Relaxed structures: CdGeTeO6

Films of CdGeTeO6 with (11-20) faces were cut to different thicknesses. Each has the bulk's composition, and bare surfaces. The in-plane lattice was held at the bulk's, and all atoms relaxed.

CdGeTeO6 (P312), relaxed in r2SCAN+rVV10:
{"group": "P312", "cell": {"a": 5.041, "c": 4.832}, "sites": [["Cd", "1a", 0, 0, 0], ["Ge", "1d", "1/3", "2/3", 0.5], ["O", "6l", 0.0046, 0.3731, 0.7183], ["Te", "1f", "2/3", "1/3", 0.5]]}

The (11-20) surface of CdGeTeO6 (P312), 5.1 Å film, relaxed in r2SCAN:
18
Lattice="8.7467 0 0 0 4.8762 0 0 0 17.4471" pbc="T T F"
O 2.685 1.643 6.354
O 6.039 1.191 6.524
O 0.011 0.823 6.953
Cd 4.189 0.53 7.435
Ge 1.388 1.925 7.388
Te 7.302 1.839 7.669
O 0.016 3.138 7.773
O 2.806 3.844 8.13
O 6.177 3.296 8.312
O 1.803 1.58 9.135
O 7.179 1.032 9.317
O 4.389 1.738 9.674
Te 2.928 3.038 9.778
Cd 8.563 4.346 10.012
Ge 5.762 2.951 10.059
O 4.384 4.053 10.494
O 1.666 3.686 10.924
O 7.058 3.233 11.093

The (11-20) surface of CdGeTeO6 (P312), 5.1 Å film, relaxed in PBEsol:
18
Lattice="8.774 0 0 0 4.8558 0 0 0 17.4471" pbc="T T F"
O 2.684 1.657 6.318
O 6.059 1.137 6.532
O 0.026 0.843 6.915
Cd 4.18 0.601 7.441
Ge 1.401 1.968 7.38
Te 7.328 1.815 7.673
O 0.005 3.161 7.784
O 2.833 3.836 8.102
O 6.194 3.275 8.316
O 1.807 1.581 9.131
O 7.22 1.02 9.345
O 4.392 1.695 9.663
Te 2.941 3.041 9.774
Cd 8.567 4.255 10.006
Ge 5.788 2.888 10.067
O 4.413 4.013 10.532
O 1.672 3.719 10.915
O 7.071 3.198 11.129

The (11-20) surface of CdGeTeO6 (P312), 5.1 Å film, relaxed in r2SCAN+rVV10:
18
Lattice="8.7321 0 0 0 4.8325 0 0 0 17.4471" pbc="T T F"
O 6.017 1.225 6.488
O 2.707 1.456 6.458
O 0.01 0.88 6.981
Cd 4.244 0.364 7.507
Ge 1.442 1.939 7.469
Te 7.28 1.934 7.594
O 0.044 3.179 7.812
O 6.102 3.385 8.222
O 2.715 3.632 8.161
O 1.736 1.448 9.225
O 7.082 1.201 9.286
O 4.41 1.654 9.636
Te 2.914 2.898 9.853
Cd 8.61 4.468 9.94
Ge 5.808 2.894 9.978
O 4.376 3.952 10.466
O 7.073 3.376 10.989
O 1.651 3.608 10.959

The (11-20) surface of CdGeTeO6 (P312), 7.6 Å film, relaxed in r2SCAN:
27
Lattice="8.7467 0 0 0 4.8762 0 0 0 19.98" pbc="T T F"
O 2.702 1.308 6.466
O 6.005 1.255 6.475
O 8.741 0.996 6.875
Ge 1.484 1.995 7.441
Cd 4.229 0.133 7.469
Te 7.293 2.059 7.483
O 0.06 3.263 7.784
O 6.053 3.343 8.306
O 2.725 3.354 8.318
O 1.611 1.278 9.151
O 7.14 1.28 9.21
O 4.416 1.332 9.432
Cd 0.029 0 9.99
Te 2.924 2.438 9.99
Ge 5.838 2.438 9.99
O 4.416 3.545 10.548
O 1.611 3.598 10.829
O 7.14 3.596 10.77
O 2.725 1.523 11.662
O 6.053 1.534 11.674
O 0.06 1.614 12.196
Te 7.293 2.817 12.497
Ge 1.484 2.882 12.539
Cd 4.229 4.744 12.511
O 8.741 3.88 13.105
O 2.702 3.568 13.514
O 6.005 3.621 13.505

The (11-20) surface of CdGeTeO6 (P312), 7.6 Å film, relaxed in PBEsol:
27
Lattice="8.774 0 0 0 4.8558 0 0 0 19.98" pbc="T T F"
O 2.701 1.289 6.435
O 6.02 1.223 6.462
O 8.771 0.992 6.828
Ge 1.488 1.991 7.43
Cd 4.235 0.176 7.466
Te 7.315 2.042 7.473
O 0.062 3.261 7.786
O 2.739 3.344 8.303
O 6.069 3.332 8.301
O 1.616 1.255 9.143
O 7.168 1.255 9.21
O 4.433 1.308 9.438
Cd 0.033 0 9.99
Te 2.933 2.428 9.99
Ge 5.863 2.428 9.99
O 4.433 3.548 10.542
O 1.616 3.601 10.837
O 7.168 3.601 10.77
O 2.739 1.511 11.677
O 6.069 1.524 11.679
O 0.062 1.595 12.194
Te 7.315 2.814 12.507
Cd 4.235 4.68 12.514
Ge 1.488 2.865 12.55
O 8.771 3.864 13.152
O 2.701 3.567 13.545
O 6.02 3.633 13.518

The (11-20) surface of CdGeTeO6 (P312), 7.6 Å film, relaxed in r2SCAN+rVV10:
27
Lattice="8.7321 0 0 0 4.8325 0 0 0 19.98" pbc="T T F"
O 2.708 1.303 6.471
O 5.994 1.266 6.472
O 8.729 1.02 6.854
Ge 1.489 1.992 7.443
Cd 4.236 0.123 7.471
Te 7.28 2.068 7.484
O 0.059 3.262 7.821
O 2.719 3.34 8.323
O 6.032 3.341 8.313
O 1.606 1.262 9.146
O 7.121 1.27 9.201
O 4.405 1.313 9.428
Cd 0.022 0 9.99
Te 2.915 2.416 9.99
Ge 5.823 2.416 9.99
O 4.405 3.519 10.552
O 1.606 3.57 10.834
O 7.121 3.562 10.779
O 2.719 1.492 11.657
O 6.032 1.492 11.667
O 0.059 1.57 12.159
Ge 1.489 2.84 12.537
Te 7.28 2.765 12.496
Cd 4.236 4.71 12.509
O 8.729 3.813 13.126
O 2.708 3.53 13.509
O 5.994 3.567 13.508

The (11-20) surface of CdGeTeO6 (P312), 7.6 Å film, relaxed in HSE06:
27
Lattice="8.7262 0 0 0 4.9106 0 0 0 19.98" pbc="T T F"
O 2.678 1.346 6.449
O 6.007 1.253 6.472
O 8.718 0.946 6.946
Cd 4.188 0.181 7.437
Ge 1.466 1.999 7.446
Te 7.282 2.025 7.502
O 0.047 3.242 7.705
O 6.067 3.314 8.303
O 2.715 3.36 8.327
O 1.61 1.302 9.158
O 7.135 1.28 9.229
O 4.405 1.356 9.428
Cd 0.051 0 9.99
Te 2.923 2.455 9.99
Ge 5.832 2.455 9.99
O 4.405 3.554 10.552
O 1.61 3.609 10.822
O 7.135 3.63 10.751
O 2.715 1.551 11.653
O 6.067 1.597 11.677
O 0.047 1.669 12.275
Ge 1.466 2.912 12.534
Te 7.282 2.886 12.478
Cd 4.188 4.729 12.543
O 8.718 3.965 13.034
O 2.678 3.565 13.531
O 6.007 3.658 13.508

The (11-20) surface of CdGeTeO6 (P312), 10.1 Å film, relaxed in r2SCAN:
36
Lattice="8.7467 0 0 0 4.8762 0 0 0 22.5128" pbc="T T F"
O 2.693 1.322 6.448
O 5.987 1.244 6.474
O 8.729 0.935 6.876
Ge 1.459 1.944 7.44
Cd 4.208 0.136 7.451
Te 7.29 1.998 7.501
O 0.056 3.205 7.783
O 6.094 3.324 8.329
O 2.706 3.377 8.312
O 1.625 1.247 9.151
O 7.127 1.21 9.213
O 4.408 1.347 9.394
Ge 5.847 2.436 9.988
Te 2.927 2.453 9.957
Cd 0.019 4.774 10.045
O 4.417 3.525 10.576
O 7.158 3.433 10.89
O 1.598 3.466 10.908
O 2.785 1.443 11.623
O 5.971 1.41 11.605
O 0.043 1.352 11.937
Cd 4.392 0.102 12.468
Ge 1.474 2.44 12.525
Te 7.301 2.424 12.556
O 0.035 3.53 13.119
O 2.753 3.666 13.3
O 5.998 3.629 13.362
O 7.079 1.5 14.2
O 1.72 1.552 14.184
O 4.43 1.671 14.73
Te 2.917 2.878 15.012
Ge 5.832 2.933 15.072
Cd 8.581 4.74 15.062
O 4.355 3.941 15.637
O 1.614 3.633 16.039
O 7.066 3.554 16.065

The (11-20) surface of CdGeTeO6 (P312), 10.1 Å film, relaxed in PBEsol:
36
Lattice="8.774 0 0 0 4.8558 0 0 0 22.5128" pbc="T T F"
O 2.689 1.204 6.406
O 5.994 1.117 6.459
O 8.742 0.773 6.869
Ge 1.443 1.821 7.402
Cd 4.214 0.096 7.454
Te 7.314 1.878 7.479
O 0.062 3.098 7.685
O 6.126 3.239 8.297
O 2.726 3.302 8.258
O 1.625 1.176 9.146
O 7.155 1.132 9.23
O 4.426 1.275 9.409
Te 2.932 2.411 9.927
Ge 5.881 2.39 9.972
Cd 0.021 4.801 10.174
O 4.439 3.497 10.528
O 7.18 3.42 10.884
O 1.61 3.456 10.889
O 2.793 1.436 11.629
O 5.997 1.4 11.623
O 0.052 1.359 11.985
Cd 4.408 0.055 12.339
Ge 1.495 2.465 12.541
Te 7.319 2.444 12.586
O 0.039 3.581 13.104
O 2.768 3.724 13.283
O 6.012 3.68 13.366
O 1.739 1.617 14.216
O 7.113 1.553 14.254
O 4.449 1.758 14.828
Te 2.927 2.978 15.034
Ge 5.83 3.035 15.111
Cd 8.601 4.76 15.059
O 4.355 4.083 15.644
O 1.607 3.739 16.054
O 7.076 3.652 16.106

The (11-20) surface of CdGeTeO6 (P312), 10.1 Å film, relaxed in r2SCAN+rVV10:
36
Lattice="8.7321 0 0 0 4.8325 0 0 0 22.5128" pbc="T T F"
O 2.703 1.338 6.463
O 5.977 1.279 6.474
O 8.721 0.988 6.861
Cd 4.217 0.141 7.461
Ge 1.471 1.97 7.454
Te 7.276 2.032 7.505
O 0.057 3.234 7.83
O 6.069 3.347 8.34
O 2.697 3.379 8.33
O 1.62 1.249 9.153
O 7.111 1.225 9.204
O 4.4 1.349 9.39
Te 2.922 2.443 9.972
Ge 5.829 2.434 9.993
Cd 0.016 4.709 9.985
O 4.404 3.514 10.598
O 1.591 3.445 10.921
O 7.143 3.42 10.892
O 2.777 1.413 11.621
O 5.957 1.387 11.592
O 0.038 1.318 11.915
Cd 4.382 0.124 12.528
Ge 1.463 2.398 12.52
Te 7.288 2.389 12.541
O 0.034 3.484 13.123
O 2.745 3.607 13.309
O 5.986 3.583 13.36
O 1.703 1.486 14.173
O 7.063 1.453 14.183
O 4.423 1.599 14.682
Te 2.91 2.8 15.008
Ge 5.837 2.863 15.059
Cd 8.583 4.692 15.052
O 4.355 3.844 15.651
O 1.611 3.554 16.039
O 7.069 3.495 16.05
